Relaxed structures: amorphous Hf45Ti39Zr16 oxide

A learned potential made each cell by melting and quenching, and DFT then relaxed it at 0 K.

A cell of the glass, with its volume free (Hf15O66Ti13Zr5), relaxed in r2SCAN+rVV10:
99
Lattice="10.8375 0 0 0 10.8375 0 0 0 10.8375" pbc="T T T"
Zr 3.289 3.354 0.235
O 5.273 2.673 0.308
O 4.796 10.643 0.272
O 7.32 0.172 0.431
Ti 0.787 8.457 0.36
O 9.318 2.226 0.606
O 1.802 4.723 0.593
Hf 8.569 9.453 0.66
O 2.488 1.657 0.937
O 9.681 7.662 0.884
O 2.354 9.36 1.01
O 7.027 8.787 1.818
O 1.141 7.542 1.964
Hf 5.818 10.497 2.014
O 3.954 3.99 2.126
Hf 5.755 2.946 2.306
O 9.524 10.258 2.385
Hf 9.344 1.56 2.476
O 6.963 4.429 2.489
O 4.401 1.159 2.606
O 7.124 1.392 2.647
O 4.481 9.094 2.582
Ti 10.375 6.922 2.724
Ti 2.941 8.334 2.721
O 3.595 6.609 2.827
Ti 2.563 1.418 2.866
O 0.418 2.114 2.945
O 9.857 5.249 2.857
O 8.817 7.799 3.237
O 2.181 10.688 3.532
Ti 3.226 5.031 3.561
Ti 7.094 8.309 3.746
O 9.007 3.074 3.823
O 1.466 5.371 3.925
O 6.39 10.104 3.947
O 2.621 2.858 4.08
Zr 7.923 5.094 4.079
Zr 0.128 3.753 4.197
O 6.592 6.71 4.199
Ti 9.665 9.419 4.23
O 5.61 2.583 4.333
O 0.039 7.753 4.413
O 8.901 0.531 4.5
O 2.535 8.387 4.56
Hf 6.954 1.05 4.824
O 0.143 10.349 5.108
O 3.996 4.662 5.226
O 8.301 8.923 5.34
Ti 4.049 2.674 5.38
O 9.642 5.125 5.375
O 3.654 0.809 5.593
Ti 1.445 7.121 5.616
Hf 2.157 10.15 5.562
O 7.047 4.34 5.732
O 0.171 2.763 6.05
Hf 9.945 1.033 6.231
O 6.507 10.553 6.293
O 8.082 1.931 6.407
O 3.255 6.872 6.518
O 1.147 5.492 6.563
O 5.478 2.234 6.82
O 2.877 3.058 6.82
O 1.219 8.452 6.819
O 1.17 0.5 7.085
Ti 10.127 5.14 7.114
O 3.57 9.607 7.083
Ti 7.09 3.332 7.174
Hf 4.847 0.292 7.278
Hf 3.328 5.004 7.318
O 6.877 7.521 7.403
Hf 7.661 9.318 7.511
O 9.49 10.229 7.473
O 8.619 4.217 7.893
O 9.731 6.664 7.931
Hf 1.38 2.424 7.987
O 5.231 5.011 7.99
Hf 2.92 8.005 8.181
O 10.132 1.636 8.431
O 0.25 4.024 8.558
Ti 5.994 6.581 8.65
O 6.351 10.454 8.651
Hf 0.169 10.537 8.808
O 2.481 6.106 8.87
O 4.137 1.036 9.044
O 4.658 7.726 9.116
O 7.325 2.487 9.168
O 2.641 3.679 9.198
O 1.839 9.364 9.372
O 1.447 1.127 9.555
O 8.404 8.736 9.554
Zr 9.245 3.114 9.65
Ti 1.104 5.234 9.89
O 7.234 6.133 9.896
Hf 9.112 6.75 9.853
Hf 6.086 1.105 9.98
O 0.575 7.097 10.021
O 9.932 4.976 10.419
Zr 2.918 10.836 10.531
O 10.524 9.95 10.706

A cell of the glass, with its volume free (Hf15O68Ti13Zr6), relaxed in r2SCAN+rVV10:
102
Lattice="10.6718 0 0 0 10.6718 0 0 0 10.6718" pbc="T T T"
Hf 2.516 7.028 0.115
O 7.636 2.356 0.386
Ti 3.477 9.886 0.415
O 5.576 4.935 0.7
O 8.549 8.186 0.66
Hf 6.303 8.441 0.7
O 10.366 3.588 0.905
O 4.312 7.515 0.882
O 2.502 0.634 0.971
Ti 1.275 4.713 1.13
O 1.917 8.785 1.073
O 2.202 3.073 1.179
Hf 10.522 8.579 1.151
Zr 8.124 0.558 1.284
O 4.696 2.454 1.336
O 8.167 4.672 1.38
O 0.522 6.611 1.524
O 10.126 10.512 1.545
Zr 0.639 1.59 1.599
O 2.909 5.526 1.567
O 4.864 9.912 1.607
Hf 6.422 3.448 1.79
Ti 4.658 6.118 2.181
O 6.351 7 2.248
O 7.285 9.501 2.423
O 9.413 2.04 2.56
O 6.934 1.307 2.747
Ti 9.35 4.005 2.674
Hf 3.442 2.878 3.015
O 0.532 4.623 3.006
O 4.982 4.425 3.147
O 9.755 8.191 3.088
O 1.522 2.181 3.488
O 7.544 3.619 3.543
Ti 0.157 6.455 3.481
Hf 7.69 7.732 3.539
Hf 5.64 10.404 3.582
O 8.981 5.831 3.685
O 3.902 6.77 3.709
O 4.532 1.601 4.005
O 1.289 7.83 4.086
O 3.867 9.597 4.151
Hf 8.3 1.702 4.421
O 9.668 3.442 4.645
O 2.916 4.111 4.574
O 6.34 8.812 4.644
O 9.382 0.14 4.709
Hf 10.347 9.109 4.89
O 6.588 6.254 5.029
Ti 2.922 8.417 4.958
O 1.437 10.159 5.024
Hf 0.997 3.571 5.112
O 6.546 0.829 5.227
Hf 4.472 5.409 5.208
O 0.575 5.695 5.198
Hf 7.848 4.676 5.329
O 8.621 8.099 5.337
O 5.764 3.82 5.71
Ti 5.273 2 5.92
O 3.943 7.245 6.066
O 8.003 2.741 6.231
Ti 2.06 0.478 6.397
O 0.943 1.97 6.369
O 3.654 1.318 6.452
Zr 6.948 7.895 6.513
O 0.063 8.092 6.624
O 8.903 5.66 6.693
Ti 0.05 6.011 6.941
O 2.759 9.196 6.894
O 3.534 4.827 6.952
O 0.87 4.373 7.214
O 5.62 9.333 7.209
O 5.816 6.61 7.699
O 5.854 1.809 7.766
O 0.997 0.131 8.009
Ti 7.692 2.358 7.968
O 1.553 6.669 8.015
Hf 4.171 8.013 8.001
O 8.093 8.351 8.159
Zr 1.044 8.757 8.225
O 8.003 0.664 8.339
Ti 2.506 4.788 8.345
Ti 0.459 1.921 8.578
O 9.511 2.893 8.663
Zr 6.11 10.57 8.757
O 1.988 2.839 8.933
O 7.147 4.011 8.967
O 3.752 6.326 9.235
O 4.183 3.864 9.326
Hf 5.635 5.34 9.368
O 9.44 5.793 9.4
O 2.74 8.698 9.456
Ti 8.621 7.413 9.599
O 5.225 8.86 9.643
O 4.259 0.523 9.72
O 10.548 8.293 9.804
O 1.489 5.281 10.125
O 6.902 6.823 10.122
Hf 8.83 4.078 10.187
O 0.26 1.382 10.259
Zr 3.524 2.288 10.323
O 7.063 10.271 10.571

A cell of the glass, with its volume free (Hf15O66Ti13Zr5), relaxed in r2SCAN+rVV10:
99
Lattice="10.7115 0 0 0 10.7115 0 0 0 10.7115" pbc="T T T"
Ti 0.648 1.232 0.369
O 3.151 6.685 0.383
O 3.756 0.89 0.588
O 0.72 3.22 0.651
O 0.021 10.082 0.656
O 7.529 0.751 0.764
Ti 10.19 4.961 0.795
O 4.982 8.82 0.756
Hf 4.864 2.652 0.881
O 8.075 8.897 0.887
Hf 7.248 5.056 1.177
O 9.086 6.295 1.368
O 2.635 9.527 1.373
O 6.563 6.921 1.742
O 1.484 1.24 2.023
Hf 3.676 7.707 1.977
O 3.429 3.272 2.201
O 5.77 4.1 2.204
Ti 0.878 9.202 2.162
O 8.582 3.809 2.305
O 5.365 1.217 2.413
O 0.462 4.963 2.523
O 1.658 7.513 2.503
Ti 7.218 0.655 2.591
Zr 3.406 0.317 2.651
Hf 8.094 7.847 2.698
Zr 1.497 3.188 2.779
O 10.07 8.349 2.95
O 9.023 1.067 2.973
O 4.163 6.372 3.307
O 7.118 9.694 3.291
O 4.269 9.316 3.405
Ti 8.897 2.77 3.714
Hf 0.286 6.601 3.681
O 1.391 9.999 3.651
Zr 4.441 4.542 3.79
O 8.991 6.188 3.983
O 7.136 2.017 4.137
O 0.034 2.526 4.1
O 2.619 1.386 4.333
O 2.371 4.19 4.357
O 6.959 7.535 4.472
Zr 0.491 0.628 4.937
O 6.304 4.912 4.908
Hf 5.675 9.176 4.869
O 4.691 2.831 5.126
Ti 7.715 6.169 5.339
O 1.194 6.618 5.414
Ti 6.53 3.039 5.529
O 8.455 3.714 5.485
O 10.005 9.965 5.607
O 4.853 0.137 5.665
O 3.848 5.444 5.925
Ti 3.582 1.415 5.969
O 4.846 7.963 6.125
O 0.329 4.401 6.188
Ti 2.258 4.595 6.168
O 9.213 7.432 6.318
O 7.112 9.74 6.452
O 1.728 0.652 6.611
O 10.064 1.655 6.577
O 6.256 2.064 7.014
Ti 9.67 3.442 7.005
Ti 4.999 6.403 7.016
O 2.949 3.111 7.126
Hf 0.082 6.421 7.112
O 6.982 6.438 7.104
Hf 8.948 9.238 7.122
Hf 6.025 0.166 7.791
O 4.077 0.977 7.84
O 5.662 4.502 7.791
O 9.321 5.265 7.833
Ti 0.537 1.059 7.98
O 1.877 5.362 8.053
O 8.14 3.149 8.199
Hf 4.651 2.892 8.399
O 0.226 2.989 8.408
O 0.609 7.731 8.412
O 4.195 6.845 8.514
O 10.267 10.304 8.46
Hf 7.478 5.059 8.592
O 7.82 0.491 8.77
O 8.175 8.656 9.064
O 5.522 9.521 9.217
Zr 2.362 7.144 9.342
Hf 1.611 3.839 9.528
O 2.746 9.152 9.459
O 1.625 1.38 9.574
O 5.706 1.646 9.632
Hf 7.783 2.219 9.947
O 3.571 3.473 10.02
O 6.885 6.215 10.08
Hf 8.984 10.157 10.24
O 0.74 5.542 10.323
Ti 3.999 9.983 10.339
O 9.681 1.474 10.354
Hf 6.618 8.135 10.434
O 6.391 3.712 10.525
O 8.764 4.246 10.479

A cell of the glass, with its volume free (Hf15O66Ti13Zr5), relaxed in r2SCAN+rVV10:
99
Lattice="10.4474 0 0 0 10.4474 0 0 0 10.4474" pbc="T T T"
O 7.503 1.87 0.236
O 4.916 1.638 0.596
Hf 3.196 5.027 0.637
Ti 5.004 7.705 0.575
O 9.158 4.363 0.732
O 1.914 0.441 0.787
Ti 7.854 5.549 0.849
O 1.946 3.149 0.858
O 6.319 4.249 0.891
O 1.256 5.751 0.942
O 0.718 8.343 0.916
O 4.441 9.547 1.083
O 9.149 10.11 1.266
O 6.527 7.361 1.423
O 8.907 6.983 1.456
O 6.737 10.204 1.51
O 3.717 6.97 1.755
Zr 2.502 8.951 1.819
Ti 8.26 1.302 1.978
Hf 7.97 8.678 2.336
O 3.999 4.518 2.399
Hf 1.37 1.889 2.46
O 9.775 2.078 2.518
Hf 0.195 6.796 2.485
Hf 5.014 0.496 2.62
O 6.597 1.972 2.806
O 3.504 1.817 3.047
Hf 5.88 3.968 3.028
O 7.754 4.627 3.007
O 1.198 10.422 3.074
O 1.914 7.467 3.22
O 9.712 8.343 3.435
O 3.635 9.589 3.406
O 8.349 0.118 3.723
O 10.326 5.19 3.651
Hf 3.606 6.301 3.787
O 6.568 8.785 3.817
O 1.495 3.068 4.026
O 5.597 5.843 4.015
Hf 10.263 10.078 4.474
Ti 8.594 5.039 4.59
O 8.117 6.703 4.729
O 5.195 0.436 4.765
O 5.344 3.192 4.82
O 3.036 4.779 4.912
Hf 3.361 2.705 4.98
O 4.234 7.734 5.024
Ti 6.949 0.082 5.088
Ti 0.997 4.595 5.145
Hf 6.251 7.397 5.225
Ti 3.382 9.626 5.293
O 1.569 9.135 5.436
O 10.415 1.301 5.533
O 1.269 6.387 5.58
O 2.733 0.936 5.854
O 7.443 4.434 6.047
O 7.409 1.467 6.141
O 9.87 4.523 6.067
O 9.651 9.157 6.24
O 6.935 9.181 6.326
O 1.805 3.413 6.536
Ti 0.663 7.778 6.472
Hf 6.229 2.961 6.698
O 4.213 2.868 7.049
O 3.997 9.144 6.955
Zr 1.087 1.397 7.095
O 9.496 6.93 7.173
O 6.889 6.895 7.271
O 4.284 5.556 7.507
Hf 8.38 8.599 7.686
Zr 8.582 5.21 7.771
Ti 3.078 4.127 7.881
O 1.792 7.812 7.895
O 9.887 0.602 8.186
O 9.068 3.273 8.441
O 6.395 4.276 8.426
Ti 5.696 6.056 8.496
O 6.467 1.823 8.595
Ti 3.309 9.168 8.586
O 1.877 0.027 8.691
O 1.71 2.64 8.765
O 4.259 0.322 9.015
Ti 8.54 1.605 8.972
O 10.233 5.492 9.047
O 7.784 10.06 9.072
O 2.222 5.209 9.188
O 9.956 8.474 9.155
O 5.467 8.478 9.336
O 4.038 3.489 9.65
O 7.628 6.079 9.554
Hf 0.994 7.063 9.645
Hf 2.989 1.589 9.949
Hf 6.034 0.003 9.989
Zr 0.268 3.79 10.045
Ti 5.936 3.01 10.05
O 4.755 6.037 10.113
O 2.858 8.096 10.107
Zr 0.06 10.155 10.191
O 9.997 1.762 10.321

A cell of the glass, with its volume free (Hf15O68Ti13Zr6), relaxed in r2SCAN+rVV10:
102
Lattice="10.671 0 0 0 10.671 0 0 0 10.671" pbc="T T T"
O 7.274 7.415 0.065
O 2.669 10.193 0.085
O 8.333 10.088 0.219
Zr 7.032 1.016 0.279
Ti 2.094 4.023 0.397
O 0.285 0.687 0.505
Hf 5.549 4.02 0.461
O 4.95 5.982 0.672
O 4.819 9.087 0.813
Hf 8.905 8.144 0.973
O 5.401 2.048 1.081
O 2.491 2.345 1.101
O 1.613 7.922 1.234
O 8.739 1.948 1.437
Zr 9.114 3.982 1.419
O 9.633 6.332 1.517
O 7.187 4.66 1.555
Hf 5.737 7.487 1.571
O 0.434 4.008 1.811
Hf 3.002 9.324 1.909
Hf 0.913 6.243 2.029
O 2.51 4.928 2.276
O 6.542 0.281 2.386
Hf 10.14 0.733 2.397
O 7.432 8.236 2.483
O 5.079 3.968 2.571
O 9.558 9.419 2.598
O 3.984 7.797 2.851
O 1.316 10.091 2.934
O 3.649 0.223 3.046
Zr 4.934 1.958 3.097
Ti 7.632 9.884 3.307
O 0.718 1.89 3.428
Ti 1.684 3.554 3.351
O 6.059 6.402 3.41
O 8.766 3.954 3.482
Ti 6.766 4.536 3.48
O 0.657 7.295 3.655
O 8.694 0.651 3.944
O 3.06 2.477 3.99
O 6.596 2.741 4.107
Ti 2.117 0.675 4.23
Ti 4.337 6.653 4.283
Ti 0.033 8.804 4.361
O 0.76 4.376 4.686
O 2.744 6.193 4.839
O 6.759 9.694 4.934
O 7.799 5.496 4.982
O 5.009 4.886 5.078
O 9.084 8.247 5.117
O 0.456 10.513 5.127
O 5.177 0.974 5.164
Zr 7.318 1.29 5.371
Hf 9.407 4.279 5.39
Zr 7.1 7.359 5.444
O 5.027 7.929 5.441
O 2.944 9.965 5.409
Ti 4.753 9.93 5.687
O 8.823 2.417 6.094
O 0.914 8.202 6.073
O 10.185 5.99 6.181
Hf 1.546 5.932 6.335
O 1.956 1.459 6.358
Ti 5.13 4.667 6.821
O 6.371 6.075 6.946
Hf 1.369 10.193 6.974
O 6.362 3.238 7.075
Hf 9.785 7.769 7.154
O 3.897 3.096 7.327
O 7.759 8.062 7.267
O 7.078 0.961 7.351
O 1.206 4.163 7.367
O 4.68 10.302 7.437
O 9.022 4.196 7.587
O 3.614 5.737 7.626
Ti 2.188 2.559 7.778
O 10.161 9.674 7.757
Ti 8.008 2.701 8.001
Hf 5.259 1.627 8.136
O 0.888 6.737 8.161
O 2.35 9.095 8.406
O 0.956 0.846 8.662
O 9.193 6.582 8.807
Hf 7.152 6.74 8.764
Hf 10.491 4.904 8.89
O 5.372 7.74 8.861
O 3.349 1.493 9.084
O 5.952 5.143 9.236
O 8.69 1.51 9.261
Ti 4.273 6.097 9.353
Zr 4.272 9.369 9.405
O 6.472 2.651 9.574
Hf 9.903 10.65 9.559
O 5.69 0.181 9.661
O 1.224 3.172 9.659
Hf 1.416 7.801 9.796
O 9.198 4.135 10.136
O 3.329 7.468 10.069
O 3.659 4.309 10.176
O 10.344 8.709 10.263
Ti 1.979 1.218 10.378
O 1.113 5.733 10.51

A cell of the glass, with its volume free (Hf15O66Ti13Zr5), relaxed in r2SCAN+rVV10:
99
Lattice="10.6434 0 0 0 10.6434 0 0 0 10.6434" pbc="T T T"
Hf 9.325 7.007 0.036
O 5.322 10.368 0.047
Ti 0.723 4.33 0.128
O 3.987 3.185 0.194
O 9.228 9.096 0.209
O 7.692 1.778 0.429
O 7.194 7.114 0.482
O 2.302 5.182 0.62
O 4.216 6.71 0.668
O 6.184 4.511 0.959
Ti 4.236 4.866 0.995
Hf 9.106 0.374 1.143
O 3.465 0.915 1.192
O 9.944 5.04 1.168
O 1.447 8.146 1.241
O 1.067 2.81 1.342
Ti 2.869 2.549 1.724
O 5.508 8.653 1.933
Hf 5.246 0.087 2.113
O 9.407 7.41 2.144
O 7.526 10.232 2.22
O 9.176 2.089 2.344
Zr 7.358 3.06 2.264
Hf 7.421 8.221 2.327
O 5.755 1.975 2.408
O 0.049 10.632 2.387
O 3.674 4.201 2.564
Hf 0.439 8.592 2.841
O 8.065 4.85 3.094
Zr 9.964 5.571 3.149
Hf 0.275 1.869 3.379
O 2.367 2.21 3.43
O 0.882 6.749 3.739
O 4.145 10.632 3.765
O 0.073 3.831 4.115
O 7.124 7.493 4.059
O 5.696 4.877 4.2
O 3.533 6.652 4.299
O 7.522 2.755 4.367
O 9.549 8.847 4.365
O 1.653 9.056 4.411
Zr 3.89 4.682 4.637
Ti 3.084 0.953 4.839
O 1.134 0.853 4.868
O 9.434 1.032 5.04
Hf 7.451 4.81 5.098
O 9.23 6.056 5.093
Ti 2.215 7.419 5.169
O 4.032 2.568 5.449
Hf 8.177 7.858 5.677
Hf 0.027 9.982 5.655
Ti 8.129 1.926 5.87
Ti 0.177 4.354 5.943
O 1.831 5.265 5.863
O 8.962 3.77 6.279
O 6.296 8.707 6.3
O 2.922 0.062 6.352
O 6.616 0.872 6.39
O 7.037 6.258 6.539
O 6.487 3.485 6.563
O 0.74 8.017 6.551
O 4.284 5.222 6.671
O 3.444 7.976 6.714
O 8.944 9.441 6.795
Ti 5.294 2.281 6.886
O 1.025 3.042 6.922
Hf 5.263 6.995 7.247
O 0.468 0.024 7.583
O 10.356 5.332 7.554
Hf 2.671 4.349 7.683
Ti 6.297 9.956 7.661
O 8.943 2.016 7.857
Hf 2.664 9.55 7.962
O 3.934 2.795 8.106
Ti 0.538 6.965 8.071
O 4.587 10.396 8.114
Ti 8.948 4.115 8.291
O 2.308 6.154 8.485
O 9.473 7.65 8.646
Hf 0.619 1.839 8.679
O 6.169 8.305 8.677
O 5.953 1.647 8.757
Zr 9.664 9.652 8.77
O 7.733 10.457 8.897
O 7.298 3.66 9.11
O 5.408 5.913 9.074
O 1.146 8.546 9.076
O 2.324 0.721 9.169
Ti 7.665 1.696 9.265
O 1.752 3.473 9.342
O 8.481 5.624 9.434
O 10.039 3.428 9.556
O 3.593 8.494 9.568
Zr 4.158 1.294 9.776
O 10.074 0.769 9.984
Ti 6.767 5.243 9.999
O 0.43 6.218 10.014
Hf 2.307 7.155 10.451
Hf 5.348 8.286 10.528
